Relaxed crystal structures

La3RhSe2 (I4/mmm), relaxed in r2SCAN:
{"group": "I4/mmm", "cell": {"a": 4.352, "c": 17.89}, "sites": [["La", "2a", 0, 0, 0], ["La", "4e", 0, 0, 0.3472], ["Rh", "2b", 0, 0, 0.5], ["Se", "4e", 0, 0, 0.1714]]}

Ag13In2 (P-1), relaxed in r2SCAN:
{"group": "P-1", "cell": {"a": 5.079, "b": 7.205, "c": 7.777, "alpha": 108.52, "beta": 96.31, "gamma": 89.59}, "sites": [["Ag", "1a", 0, 0, 0], ["Ag", "2i", 0.1361, 0.2683, 0.8023], ["Ag", "2i", 0.2011, 0.4035, 0.1953], ["Ag", "2i", 0.271, 0.5331, 0.6028], ["Ag", "2i", 0.334, 0.6661, 0.0007], ["Ag", "2i", 0.3968, 0.7981, 0.3989], ["Ag", "2i", 0.4656, 0.9335, 0.8039], ["In", "2i", 0.072, 0.1408, 0.3952]]}

V3Zn (Cmmm), relaxed in r2SCAN:
{"group": "Cmmm", "cell": {"a": 3.119, "b": 3.972, "c": 8.647}, "sites": [["V", "2a", 0, 0, 0], ["V", "4l", 0, 0.5, 0.2467], ["Zn", "2d", 0, 0, 0.5]]}

V3Zn (Pm-3n), relaxed in r2SCAN:
{"group": "Pm-3n", "cell": {"a": 4.795}, "sites": [["Zn", "2a", 0, 0, 0], ["V", "6c", 0.25, 0, 0.5]]}

Ti3B4 (Immm), relaxed in r2SCAN:
{"group": "Immm", "cell": {"a": 3.033, "b": 3.256, "c": 13.721}, "sites": [["Ti", "2a", 0, 0, 0], ["Ti", "4j", 0.5, 0, 0.1852], ["B", "4i", 0, 0, 0.4357], ["B", "4j", 0.5, 0, 0.3683]]}

NiPdTe (Pnma), relaxed in r2SCAN:
{"group": "Pnma", "cell": {"a": 8.371, "b": 3.802, "c": 6.269}, "sites": [["Ni", "4c", 0.1058, 0.25, 0.011], ["Pd", "4c", 0.4145, 0.25, 0.8464], ["Te", "4c", 0.3441, 0.25, 0.2619]]}

NiPdTe (P4/nmm), relaxed in r2SCAN:
{"group": "P4/nmm", "origin": 2, "cell": {"a": 4.051, "c": 6.179}, "sites": [["Ni", "2a", 0.75, 0.25, 0], ["Te", "2c", 0.25, 0.25, 0.2642], ["Pd", "2c", 0.25, 0.25, 0.7149]]}

NiPdTe (P21/m), relaxed in r2SCAN:
{"group": "P2_1/m", "cell": {"a": 4.082, "b": 4.031, "c": 6.14, "beta": 97.74}, "sites": [["Ni", "2e", 0.7438, 0.25, -0.0035], ["Te", "2e", 0.2871, 0.25, 0.2623], ["Pd", "2e", 0.1881, 0.25, 0.7]]}
